Relaxed structures from a DFT study of an adlayer of N(CH3)2 on Si-terminated IrSi(011) (axes b < a < c)

They can include metastable forms and reference structures, such as a clean host or a free molecule. Learned potentials proposed many of the starting structures, and made any amorphous part.

A slab (C16H48Ir48N8Si48), relaxed in rev-vdW-DF2 with the first 48 atoms held:
168
Lattice="13.176 0 0 -5.5698 11.9409 0 0 0 25" pbc="T T F"
Si 6.923 2.416 6
Si -0.296 2.818 6
Si 2.237 5.401 6
Si 8.194 5.803 6
Si -2.449 8.386 6
Si 3.507 8.788 6
Si 6.04 11.371 6
Si -1.179 11.774 6
Ir 0.398 0.6 6.788
Ir 4.62 2.107 6.788
Ir 8.888 3.585 6.788
Ir -0.066 5.092 6.788
Ir 4.201 6.571 6.788
Ir 8.423 8.078 6.788
Ir -0.485 9.556 6.788
Ir 3.737 11.063 6.788
Ir 6.696 0.194 7.05
Ir 10.963 1.672 7.05
Ir 2.009 3.179 7.05
Ir 6.277 4.657 7.05
Ir -2.677 6.164 7.05
Ir 1.59 7.643 7.05
Ir 5.812 9.15 7.05
Ir -3.096 10.628 7.05
Si 2.703 0.961 7.837
Si 8.66 1.364 7.837
Si 11.193 3.947 7.837
Si 3.973 4.349 7.837
Si 6.506 6.932 7.837
Si -0.713 7.334 7.837
Si 1.82 9.917 7.837
Si 7.777 10.319 7.837
Si 12.434 0.724 8.916
Si 5.215 1.126 8.916
Si 7.747 3.709 8.916
Si 0.528 4.111 8.916
Si 3.061 6.694 8.916
Si 9.018 7.096 8.916
Si -1.625 9.68 8.916
Si 4.331 10.082 8.916
Ir 10.131 0.415 9.704
Ir 1.222 1.894 9.704
Ir 5.444 3.401 9.704
Ir 9.712 4.879 9.704
Ir 0.758 6.386 9.704
Ir 5.025 7.864 9.704
Ir -3.929 9.371 9.704
Ir 0.339 10.849 9.704
Ir 7.509 1.499 9.881
Ir -1.374 2.961 9.881
Ir 2.822 4.485 9.881
Ir 7.115 5.946 9.881
Ir -1.864 7.47 9.881
Ir 2.429 8.931 9.881
Ir 6.625 10.455 9.881
Ir -2.257 11.916 9.881
Si 3.503 2.267 10.699
Si 9.505 2.64 10.699
Si -1.184 5.252 10.699
Si 4.818 5.625 10.699
Si 7.306 8.237 10.699
Si 0.132 8.611 10.699
Si 2.619 11.223 10.699
Si -4.555 11.596 10.699
Si 0.115 2.056 11.927
Si 6.054 2.469 11.928
Si 8.604 5.041 11.927
Si 1.368 5.454 11.928
Si 3.918 8.026 11.927
Si -3.319 8.439 11.928
Si -0.769 11.011 11.927
Si 5.171 11.424 11.928
Ir 6.834 0.234 12.49
Ir 10.936 1.818 12.493
Ir 2.148 3.219 12.489
Ir 6.25 4.803 12.493
Ir -2.539 6.204 12.49
Ir 1.563 7.788 12.493
Ir 5.951 9.189 12.489
Ir -3.123 10.773 12.493
Ir 4.148 1.264 12.7
Ir 8.318 2.803 12.697
Ir -0.539 4.249 12.7
Ir 3.632 5.789 12.698
Ir 7.951 7.234 12.7
Ir -1.055 8.774 12.697
Ir 3.265 10.219 12.7
Ir 7.435 11.759 12.698
Si 9.039 0.602 13.593
Si 1.846 0.988 13.592
Si 4.352 3.587 13.592
Si 10.336 3.973 13.592
Si -0.333 6.573 13.593
Si 5.649 6.959 13.592
Si 8.155 9.558 13.592
Si 0.963 9.944 13.592
H 0.216 2.658 15.211
H 6.542 2.825 15.228
H 8.702 5.641 15.209
H 1.855 5.81 15.231
H 4.018 8.628 15.21
H -2.831 8.796 15.229
H -0.67 11.611 15.209
H 5.659 11.78 15.231
N 9.229 0.471 15.32
N 1.634 1.113 15.317
N 4.542 3.456 15.319
N 10.123 4.099 15.316
N -0.144 6.442 15.32
N 5.437 7.084 15.316
N 8.345 9.426 15.319
N 0.75 10.069 15.316
H 7.189 0.76 15.63
H 11.247 2.375 15.648
H 2.502 3.746 15.633
H 6.558 5.358 15.647
H -2.185 6.73 15.63
H 1.874 8.345 15.648
H 6.305 9.716 15.633
H -2.815 11.328 15.647
C 0.604 1.919 15.929
C 5.704 2.866 15.941
C 9.092 4.903 15.928
C 1.017 5.853 15.944
C 4.407 7.889 15.929
C -3.669 8.837 15.942
C -0.281 10.874 15.928
C 4.82 11.823 15.944
C 2.242 0.165 16.221
C 8.105 0.628 16.213
C 10.733 3.152 16.221
C 3.419 3.61 16.214
C 6.045 6.136 16.221
C -1.268 6.598 16.213
C 1.36 9.123 16.221
C 7.222 9.581 16.214
H -0.235 1.285 16.273
H 5.484 1.839 16.29
H 8.254 4.269 16.274
H 0.796 4.827 16.294
H 3.568 7.256 16.273
H 9.287 7.81 16.29
H -1.119 10.24 16.274
H 4.6 10.797 16.293
H 10.714 0.467 16.826
H 0.989 2.462 16.813
H 6.028 3.45 16.825
H 9.477 5.449 16.811
H 1.341 6.437 16.826
H 4.792 8.433 16.812
H -3.345 9.42 16.825
H 0.104 11.42 16.811
H 2.975 0.65 16.898
H 8.229 1.502 16.885
H 3.299 2.715 16.85
H 9.97 2.669 16.856
H 11.467 3.639 16.896
H 3.545 4.482 16.889
H -1.388 5.706 16.852
H 5.28 5.652 16.854
H 6.778 6.62 16.898
H -1.145 7.472 16.884
H 0.597 8.639 16.856
H 7.101 8.686 16.85
H 2.094 9.609 16.896
H 7.347 10.452 16.889
H -4.093 11.623 16.854
H 2.415 11.676 16.852

A slab (C18H54Ir48N9Si48), relaxed in rev-vdW-DF2 with the first 48 atoms held:
177
Lattice="13.176 0 0 -5.5698 11.9409 0 0 0 25" pbc="T T F"
Si 6.923 2.416 6
Si -0.296 2.818 6
Si 2.237 5.401 6
Si 8.194 5.803 6
Si -2.449 8.386 6
Si 3.507 8.788 6
Si 6.04 11.371 6
Si -1.179 11.774 6
Ir 0.398 0.6 6.788
Ir 4.62 2.107 6.788
Ir 8.888 3.585 6.788
Ir -0.066 5.092 6.788
Ir 4.201 6.571 6.788
Ir 8.423 8.078 6.788
Ir -0.485 9.556 6.788
Ir 3.737 11.063 6.788
Ir 6.696 0.194 7.05
Ir 10.963 1.672 7.05
Ir 2.009 3.179 7.05
Ir 6.277 4.657 7.05
Ir -2.677 6.164 7.05
Ir 1.59 7.643 7.05
Ir 5.812 9.15 7.05
Ir -3.096 10.628 7.05
Si 2.703 0.961 7.837
Si 8.66 1.364 7.837
Si 11.193 3.947 7.837
Si 3.973 4.349 7.837
Si 6.506 6.932 7.837
Si -0.713 7.334 7.837
Si 1.82 9.917 7.837
Si 7.777 10.319 7.837
Si 12.434 0.724 8.916
Si 5.215 1.126 8.916
Si 7.747 3.709 8.916
Si 0.528 4.111 8.916
Si 3.061 6.694 8.916
Si 9.018 7.096 8.916
Si -1.625 9.68 8.916
Si 4.331 10.082 8.916
Ir 10.131 0.415 9.704
Ir 1.222 1.894 9.704
Ir 5.444 3.401 9.704
Ir 9.712 4.879 9.704
Ir 0.758 6.386 9.704
Ir 5.025 7.864 9.704
Ir -3.929 9.371 9.704
Ir 0.339 10.849 9.704
Ir 7.505 1.5 9.882
Ir -1.372 2.968 9.87
Ir 2.826 4.495 9.899
Ir 7.123 5.953 9.894
Ir 2.438 8.931 9.88
Ir 6.624 10.441 9.908
Ir -2.251 11.922 9.883
Ir -1.872 7.448 9.986
Si 3.494 2.288 10.699
Si 9.49 2.649 10.668
Si -1.191 5.248 10.736
Si 4.836 5.624 10.701
Si 7.347 8.207 10.743
Si 0.138 8.613 10.713
Si 2.62 11.228 10.684
Si -4.543 11.602 10.668
Si 8.583 5.051 11.843
Si 0.122 2.146 11.915
Si 6.073 2.482 11.909
Si 1.393 5.471 11.92
Si 3.95 8.048 11.917
Si -3.287 8.417 11.915
Si -0.783 10.996 11.928
Si 5.206 11.402 11.915
Ir 10.964 1.804 12.364
Ir -3.115 10.755 12.45
Ir 6.799 0.207 12.459
Ir 2.149 3.245 12.542
Ir 6.268 4.812 12.497
Ir 1.601 7.813 12.464
Ir 6.003 9.175 12.491
Ir 4.151 1.277 12.666
Ir 8.357 2.766 12.713
Ir 3.673 5.813 12.707
Ir -1.046 8.743 12.741
Ir 3.305 10.264 12.686
Ir 7.482 11.823 12.655
Ir -0.542 4.378 12.762
Ir -2.748 6.118 12.918
Ir 7.972 7.383 12.998
Si 1.855 0.98 13.632
Si 4.348 3.591 13.602
Si 0.99 9.938 13.588
Si 8.89 0.555 13.667
Si 10.403 3.778 13.659
Si -0.301 6.61 13.685
Si 5.601 6.969 13.693
Si 8.246 9.72 13.689
N 9.077 6.449 14.526
H 7.95 4.651 14.552
H 11.173 1.374 14.89
H -3.006 8.165 15.035
H 6.614 3.102 15.107
H 1.348 4.907 15.098
H -0.486 2.207 15.221
H 6.026 10.183 15.18
H -1.977 11.266 15.207
H 4.271 0.96 15.278
N 10.981 3.439 15.293
N 4.581 3.486 15.331
C 8.325 5.408 15.25
N 1.253 9.884 15.31
N 8.986 0.578 15.409
N 2.137 0.869 15.372
H 3.569 5.968 15.382
N 0.013 6.493 15.412
N 5.314 7.133 15.412
H 3.188 8.984 15.387
N 8.105 10.039 15.416
C 11.631 2.157 15.507
C 9.616 7.359 15.526
H 1.85 7.857 15.504
H 6.808 11.729 15.523
H 8.437 2.594 15.637
H 4.186 10.582 15.601
C 3.454 0.318 15.67
H 7.457 5.873 15.733
H 2.553 3.425 15.773
C 2.173 8.863 15.799
C 6.835 10.653 15.758
H 0.39 11.726 15.787
C 5.872 3.22 15.906
C 0.911 5.48 15.929
H 6.992 8.291 15.915
H 8.938 4.941 16.029
H -0.951 8.276 15.973
C 4.247 6.449 16.097
H 8.792 7.754 16.125
C 8.631 1.705 16.244
H -2.041 5.33 16.175
H -2.888 6.83 16.209
H -3.117 9.796 16.195
C 3.924 11.442 16.223
C 3.513 3.408 16.292
C 0.619 10.761 16.265
H 1.073 2.397 16.424
C -0.447 7.414 16.43
C 6.149 7.786 16.393
C 1.351 1.334 16.5
H 5.842 2.282 16.494
C 11.069 4.28 16.463
H 1.725 5.948 16.509
C -4.133 10.043 16.52
H 0.419 0.77 16.644
H 11.56 1.863 16.569
H 6.211 4.027 16.59
H 0.41 4.77 16.609
H 3.676 7.157 16.724
H -0.324 10.345 16.678
H 3.589 0.212 16.758
H 4.667 5.689 16.779
H 6.624 10.521 16.833
H 4.818 11.775 16.783
H 7.736 1.473 16.851
H 3.593 2.48 16.88
H 2.242 8.918 16.897
H 9.448 1.94 16.951
H -1.203 4.036 17.039
H 3.536 4.239 17.021
H 0.395 7.787 17.036
H 5.558 8.526 16.966
H -4.091 11.021 17.01
H 3.184 11.119 16.975
H -1.141 6.926 17.144
H 6.532 7.053 17.135
H 1.281 10.966 17.122
H 10.215 4.134 17.157
H 8.74 9.315 17.304
H 1.936 1.228 17.426

A slab (C18H54Ir48N9Si48), relaxed in rev-vdW-DF2 with the first 48 atoms held:
177
Lattice="13.176 0 0 -5.5698 11.9409 0 0 0 25" pbc="T T F"
Si 6.923 2.416 6
Si -0.296 2.818 6
Si 2.237 5.401 6
Si 8.194 5.803 6
Si -2.449 8.386 6
Si 3.507 8.788 6
Si 6.04 11.371 6
Si -1.179 11.774 6
Ir 0.398 0.6 6.788
Ir 4.62 2.107 6.788
Ir 8.888 3.585 6.788
Ir -0.066 5.092 6.788
Ir 4.201 6.571 6.788
Ir 8.423 8.078 6.788
Ir -0.485 9.556 6.788
Ir 3.737 11.063 6.788
Ir 6.696 0.194 7.05
Ir 10.963 1.672 7.05
Ir 2.009 3.179 7.05
Ir 6.277 4.657 7.05
Ir -2.677 6.164 7.05
Ir 1.59 7.643 7.05
Ir 5.812 9.15 7.05
Ir -3.096 10.628 7.05
Si 2.703 0.961 7.837
Si 8.66 1.364 7.837
Si 11.193 3.947 7.837
Si 3.973 4.349 7.837
Si 6.506 6.932 7.837
Si -0.713 7.334 7.837
Si 1.82 9.917 7.837
Si 7.777 10.319 7.837
Si 12.434 0.724 8.916
Si 5.215 1.126 8.916
Si 7.747 3.709 8.916
Si 0.528 4.111 8.916
Si 3.061 6.694 8.916
Si 9.018 7.096 8.916
Si -1.625 9.68 8.916
Si 4.331 10.082 8.916
Ir 10.131 0.415 9.704
Ir 1.222 1.894 9.704
Ir 5.444 3.401 9.704
Ir 9.712 4.879 9.704
Ir 0.758 6.386 9.704
Ir 5.025 7.864 9.704
Ir -3.929 9.371 9.704
Ir 0.339 10.849 9.704
Ir 7.514 1.502 9.886
Ir -1.369 2.967 9.885
Ir 2.819 4.492 9.875
Ir 7.119 5.954 9.889
Ir -1.851 7.49 9.912
Ir 2.427 8.934 9.901
Ir 6.636 10.462 9.888
Ir -2.264 11.918 9.974
Si 3.491 2.292 10.702
Si 9.514 2.642 10.695
Si -1.193 5.267 10.711
Si 4.815 5.634 10.701
Si 7.299 8.245 10.702
Si 0.128 8.625 10.717
Si 2.618 11.235 10.709
Si -4.55 11.591 10.74
Si 0.142 2.079 11.929
Si 6.079 2.465 11.913
Si 8.625 5.074 11.908
Si 1.362 5.48 11.933
Si 3.882 8.03 11.925
Si -3.311 8.433 11.868
Si -0.727 11.043 11.874
Si 5.24 11.451 11.914
Ir 6.861 0.259 12.53
Ir 10.975 1.835 12.49
Ir 2.159 3.254 12.494
Ir 6.269 4.801 12.477
Ir -2.519 6.255 12.528
Ir 1.525 7.802 12.51
Ir 5.922 9.19 12.465
Ir 4.137 1.25 12.685
Ir 8.349 2.825 12.701
Ir -0.538 4.272 12.706
Ir 3.633 5.793 12.699
Ir 7.94 7.256 12.717
Ir 3.315 10.272 12.698
Ir -3.075 10.642 12.735
Ir 7.51 11.778 12.755
Ir -0.945 8.881 12.913
Si 4.391 3.564 13.534
Si 9.077 0.622 13.601
Si 10.321 4.005 13.559
Si 5.63 6.939 13.592
Si 1.874 1.052 13.658
Si -0.364 6.543 13.696
Si 8.011 9.515 13.668
Si 1.099 10.004 13.667
N -2.103 9.799 14.404
H -3.126 7.966 14.812
H -1.026 11.61 14.76
H -0.352 1.969 14.91
H 1.872 5.647 14.932
H 6.418 2.353 15.101
H 8.319 5.278 15.084
H 3.963 8.586 15.145
H 5.159 10.903 15.19
N 9.43 0.615 15.317
N 4.618 3.389 15.255
N 10.136 4.273 15.273
N 5.335 6.997 15.322
C -2.562 8.756 15.322
C -1.6 10.838 15.295
N 1.627 1.41 15.376
N -0.078 6.261 15.425
N 7.893 9.494 15.412
N 1.239 10.111 15.407
H 6.873 0.25 15.457
H 7.852 7.419 15.563
H 8.623 2.502 15.663
H 6.194 5.139 15.694
H 1.158 8.061 15.733
H -5.283 11.559 15.652
C 0.336 1.928 15.766
C 1.213 5.741 15.807
H -1.654 8.336 15.757
H -2.477 11.288 15.759
C 5.72 2.7 15.876
H 2.633 3.616 15.867
H -1.057 4.122 15.923
C 9.012 4.949 15.872
C 4.477 7.996 15.921
C 4.643 11.514 15.946
H 11.195 2.621 16.048
H 3.594 5.093 15.963
C 3.627 4.005 16.11
H -3.136 9.206 16.139
H -0.996 10.382 16.088
C 1.269 11.341 16.144
C 8.919 1.613 16.23
H 0.453 2.944 16.176
C 11.131 3.711 16.16
C 7.831 8.303 16.207
H 3.538 1.284 16.277
H 1.1 4.747 16.271
C 5.868 6.023 16.251
H -1.979 6.418 16.339
C 1.225 8.987 16.302
C 7.889 10.654 16.259
H 9.322 5.84 16.45
C 2.478 1.296 16.545
H 5.393 1.816 16.458
H 3.712 7.502 16.547
H 10.968 0.034 16.608
H -0.138 1.316 16.561
H 6.281 3.351 16.575
H 8.45 4.295 16.568
C -0.917 6.427 16.597
H 1.721 6.384 16.554
H 5.029 8.702 16.571
H 4.03 10.835 16.572
H 8.047 1.277 16.815
H 6.72 6.389 16.847
H 6.919 8.307 16.821
H 0.377 11.449 16.797
H 2.139 11.351 16.818
H 8.68 8.235 16.921
H 2.135 8.977 16.932
H -4.403 10.66 16.933
H 7.001 10.652 16.918
H 9.688 1.891 16.967
H 5.1 5.727 16.98
H 0.365 9.051 17.002
H 2.243 0.394 17.143
H 2.301 2.15 17.217
H 3.846 3.801 17.17
H 10.888 3.939 17.209
H -0.686 7.356 17.153
H -0.731 5.602 17.304

A slab (C18H54Ir48N9Si48), relaxed in rev-vdW-DF2 with the first 48 atoms held:
177
Lattice="13.176 0 0 -5.5698 11.9409 0 0 0 25" pbc="T T F"
Si 6.923 2.416 6
Si -0.296 2.818 6
Si 2.237 5.401 6
Si 8.194 5.803 6
Si -2.449 8.386 6
Si 3.507 8.788 6
Si 6.04 11.371 6
Si -1.179 11.774 6
Ir 0.398 0.6 6.788
Ir 4.62 2.107 6.788
Ir 8.888 3.585 6.788
Ir -0.066 5.092 6.788
Ir 4.201 6.571 6.788
Ir 8.423 8.078 6.788
Ir -0.485 9.556 6.788
Ir 3.737 11.063 6.788
Ir 6.696 0.194 7.05
Ir 10.963 1.672 7.05
Ir 2.009 3.179 7.05
Ir 6.277 4.657 7.05
Ir -2.677 6.164 7.05
Ir 1.59 7.643 7.05
Ir 5.812 9.15 7.05
Ir -3.096 10.628 7.05
Si 2.703 0.961 7.837
Si 8.66 1.364 7.837
Si 11.193 3.947 7.837
Si 3.973 4.349 7.837
Si 6.506 6.932 7.837
Si -0.713 7.334 7.837
Si 1.82 9.917 7.837
Si 7.777 10.319 7.837
Si 12.434 0.724 8.916
Si 5.215 1.126 8.916
Si 7.747 3.709 8.916
Si 0.528 4.111 8.916
Si 3.061 6.694 8.916
Si 9.018 7.096 8.916
Si -1.625 9.68 8.916
Si 4.331 10.082 8.916
Ir 10.131 0.415 9.704
Ir 1.222 1.894 9.704
Ir 5.444 3.401 9.704
Ir 9.712 4.879 9.704
Ir 0.758 6.386 9.704
Ir 5.025 7.864 9.704
Ir -3.929 9.371 9.704
Ir 0.339 10.849 9.704
Ir 7.513 1.511 9.884
Ir -1.368 2.963 9.892
Ir 2.817 4.486 9.875
Ir 7.122 5.954 9.887
Ir -1.862 7.48 9.894
Ir 2.425 8.929 9.897
Ir 6.639 10.46 9.896
Ir -2.268 11.913 9.977
Si 3.499 2.281 10.719
Si 9.52 2.644 10.703
Si -1.204 5.273 10.696
Si 4.809 5.631 10.695
Si 7.307 8.244 10.702
Si 0.089 8.64 10.71
Si 2.614 11.244 10.666
Si -4.542 11.581 10.748
Si 0.132 2.064 11.926
Si 6.063 2.463 11.942
Si 8.638 5.052 11.916
Si 1.389 5.472 11.906
Si 3.912 8.007 11.924
Si -3.282 8.442 11.866
Si -0.768 11.075 11.879
Si 5.267 11.439 11.912
Ir 6.268 4.786 12.433
Ir 1.542 7.806 12.428
Ir 6.845 0.249 12.485
Ir 10.975 1.823 12.514
Ir 2.146 3.252 12.486
Ir -2.516 6.242 12.523
Ir 5.929 9.163 12.483
Ir 3.317 10.244 12.618
Ir 4.125 1.287 12.746
Ir 8.353 2.817 12.698
Ir -0.539 4.286 12.677
Ir 3.649 5.796 12.719
Ir 7.97 7.247 12.701
Ir -3.043 10.617 12.81
Ir 7.534 11.748 12.769
Ir -0.859 8.913 12.97
Si 9.066 0.579 13.539
Si 4.333 3.591 13.618
Si 10.344 3.975 13.63
Si -0.3 6.562 13.62
Si 5.704 6.872 13.626
Si 1.831 1.047 13.682
Si 7.998 9.453 13.724
Si 1.126 10.088 13.691
N -2.075 9.718 14.456
H -3.24 7.976 14.725
H -0.975 11.484 14.881
H -0.494 1.908 15.079
H 2.492 8.084 15.068
H -0.506 4.264 15.191
H 7.148 5.053 15.168
H 9.55 6.156 15.23
H 3.591 9.458 15.245
N 9.171 0.553 15.275
N 0.067 6.275 15.3
C -2.606 8.653 15.303
N 1.531 1.407 15.381
N 4.422 3.583 15.363
N 10.224 4.187 15.371
N 5.841 6.699 15.364
N 1.524 9.943 15.404
C -1.546 10.697 15.396
H 5.136 11.097 15.362
H 7.356 11.52 15.385
H 5.407 1.749 15.506
H 1.214 4.503 15.512
H 3.276 5.331 15.497
N 7.815 9.494 15.471
H 8.306 2.458 15.644
C 2.64 9.034 15.611
H 7.199 1.09 15.737
C 0.212 4.903 15.729
H -1.77 8.081 15.718
C 0.241 1.812 15.891
H 10.733 2.234 15.904
H -2.395 11.144 15.924
C 8.221 1.403 15.968
C 10.007 5.485 15.967
C 6.641 5.638 15.951
H 8.239 7.513 16
H 0.322 8.24 15.992
C 4.555 11.736 16.042
H 3.497 1.209 16.068
C 5.284 2.676 16.089
C 3.657 4.527 16.15
H 5.132 8.53 16.142
H -3.144 9.108 16.134
H -0.932 10.175 16.137
C 7.618 10.757 16.125
H 6.293 3.089 16.258
H -2.228 5.946 16.322
H 3.988 7.168 16.287
C 5.05 7.447 16.32
H 0.343 2.771 16.414
C 10.584 3.209 16.372
C 0.321 7.211 16.371
H 0.576 11.543 16.43
C 2.492 1.367 16.453
C 7.955 8.457 16.46
H 10.833 0.441 16.595
H -0.151 1.107 16.646
H 2.789 4.055 16.641
H 6.033 4.956 16.55
H 7.402 6.045 16.635
C 1.223 10.683 16.614
H 2.743 8.817 16.686
H -4.65 11.082 16.672
H 0.018 4.825 16.814
H 9.332 5.388 16.837
H 1.3 7.014 16.847
H 4.076 11.078 16.792
H 11.506 3.498 16.906
H 6.8 10.682 16.866
H 2.474 2.306 17.031
H 4.255 4.99 16.95
H 7.023 8.329 17.024
H 8.37 1.355 17.058
H 4.863 2.419 17.076
H 9.791 3.127 17.137
H 2.141 11.061 17.088
H 2.256 0.56 17.181
H -0.446 7.113 17.169
H 8.72 8.721 17.221
H 5.398 7.242 17.345
H 0.727 10.03 17.366

A slab (C18H54Ir48N9Si48), relaxed in rev-vdW-DF2 with the first 48 atoms held:
177
Lattice="13.176 0 0 -5.5698 11.9409 0 0 0 25" pbc="T T F"
Si 6.923 2.416 6
Si -0.296 2.818 6
Si 2.237 5.401 6
Si 8.194 5.803 6
Si -2.449 8.386 6
Si 3.507 8.788 6
Si 6.04 11.371 6
Si -1.179 11.774 6
Ir 0.398 0.6 6.788
Ir 4.62 2.107 6.788
Ir 8.888 3.585 6.788
Ir -0.066 5.092 6.788
Ir 4.201 6.571 6.788
Ir 8.423 8.078 6.788
Ir -0.485 9.556 6.788
Ir 3.737 11.063 6.788
Ir 6.696 0.194 7.05
Ir 10.963 1.672 7.05
Ir 2.009 3.179 7.05
Ir 6.277 4.657 7.05
Ir -2.677 6.164 7.05
Ir 1.59 7.643 7.05
Ir 5.812 9.15 7.05
Ir -3.096 10.628 7.05
Si 2.703 0.961 7.837
Si 8.66 1.364 7.837
Si 11.193 3.947 7.837
Si 3.973 4.349 7.837
Si 6.506 6.932 7.837
Si -0.713 7.334 7.837
Si 1.82 9.917 7.837
Si 7.777 10.319 7.837
Si 12.434 0.724 8.916
Si 5.215 1.126 8.916
Si 7.747 3.709 8.916
Si 0.528 4.111 8.916
Si 3.061 6.694 8.916
Si 9.018 7.096 8.916
Si -1.625 9.68 8.916
Si 4.331 10.082 8.916
Ir 10.131 0.415 9.704
Ir 1.222 1.894 9.704
Ir 5.444 3.401 9.704
Ir 9.712 4.879 9.704
Ir 0.758 6.386 9.704
Ir 5.025 7.864 9.704
Ir -3.929 9.371 9.704
Ir 0.339 10.849 9.704
Ir 7.51 1.508 9.876
Ir -1.377 2.969 9.889
Ir 2.827 4.496 9.894
Ir 7.126 5.953 9.902
Ir 2.435 8.925 9.873
Ir 6.624 10.441 9.897
Ir -2.252 11.924 9.886
Ir -1.873 7.447 9.985
Si 3.505 2.285 10.699
Si 9.498 2.648 10.705
Si -1.199 5.247 10.749
Si 4.847 5.613 10.712
Si 7.35 8.205 10.734
Si 0.133 8.617 10.703
Si 2.626 11.226 10.657
Si -4.541 11.6 10.657
Si 0.103 2.158 11.916
Si 6.085 2.508 11.917
Si 8.601 5.061 11.866
Si 1.392 5.478 11.918
Si 3.942 8.027 11.907
Si -3.297 8.415 11.913
Si -0.806 11.016 11.926
Si 5.183 11.404 11.909
Ir 6.798 0.223 12.395
Ir 10.941 1.795 12.457
Ir 2.158 3.256 12.512
Ir 6.274 4.825 12.537
Ir 1.587 7.816 12.454
Ir 5.986 9.17 12.451
Ir -3.134 10.752 12.463
Ir 7.45 11.826 12.617
Ir 4.166 1.305 12.688
Ir 8.36 2.801 12.734
Ir 3.672 5.812 12.708
Ir -1.059 8.756 12.721
Ir 3.282 10.233 12.655
Ir -0.544 4.37 12.777
Ir -2.729 6.141 12.952
Ir 7.969 7.392 13
Si 1.854 0.979 13.527
Si 0.962 9.969 13.54
Si 8.913 0.529 13.611
Si 4.365 3.603 13.65
Si -0.284 6.631 13.665
Si 5.598 6.973 13.703
Si 8.174 9.747 13.689
Si 10.432 3.774 13.753
N 9.116 6.541 14.548
H 8.078 4.702 14.602
H 1.662 5.167 15.018
H -3.028 8.321 15.009
H 6.938 1.726 15.143
H 5.777 10.04 15.079
N 8.668 0.557 15.343
N 1.882 0.998 15.264
C 8.365 5.51 15.284
H 3.345 6.354 15.273
H 3.072 9.234 15.337
N 1.085 9.969 15.272
H 6.411 11.677 15.313
N 4.488 3.633 15.401
H 6.561 3.847 15.431
N 0.122 6.547 15.373
N 5.266 7.174 15.414
N 7.865 10.106 15.39
H 10.891 1.485 15.462
H 0.22 2.231 15.451
N 10.859 3.583 15.462
C 9.621 7.506 15.522
H -2.299 11.371 15.503
H 3.972 1.048 15.624
H 1.832 8.015 15.572
C 6.527 10.627 15.639
H 2.46 3.285 15.706
H 7.45 5.958 15.68
H -0.016 11.688 15.689
C 1.005 5.496 15.836
C 2.084 9.058 15.798
C 3.076 0.448 15.877
C 7.766 1.57 15.852
H -1.904 5.571 15.877
H 4.13 10.767 15.876
H 8.247 2.551 16.03
C 4.053 6.7 16.034
H 7.001 8.204 15.976
H -0.913 8.261 15.989
C 0.833 1.561 16.075
C 5.723 3.808 16.128
H 8.938 5.11 16.126
H 8.78 7.889 16.102
C 10.886 2.321 16.165
H 0.479 4.598 16.201
H -2.873 7.027 16.231
C 0.291 10.755 16.18
C 3.365 3.465 16.29
H -3.433 9.911 16.346
C 3.677 11.642 16.346
C -2.05 4.633 16.407
C -0.38 7.406 16.424
C 6.129 7.729 16.431
H 0.159 0.803 16.507
H -0.626 10.237 16.532
H 3.595 7.509 16.625
C -4.477 10.149 16.573
H 5.725 4.734 16.732
H 1.626 5.874 16.666
H 4.26 5.886 16.745
H 6.296 10.568 16.714
H 7.332 1.234 16.809
H 11.786 2.274 16.798
H 5.873 2.968 16.833
H 1.233 2.155 16.917
H 10.025 2.234 16.85
H 3.212 4.356 16.923
H 2.184 9.187 16.888
H 10.02 0.198 16.962
H 2.978 0.407 16.973
H 3.529 2.619 16.981
H -1.137 4.4 16.981
H 0.445 7.79 17.046
H 5.581 8.487 17.021
H -4.493 11.141 17.046
H 2.9 11.288 17.044
H -1.06 6.877 17.119
H 0.871 11.022 17.079
H 10.325 4.736 17.169
H 6.458 6.951 17.153
H 8.338 9.432 17.343
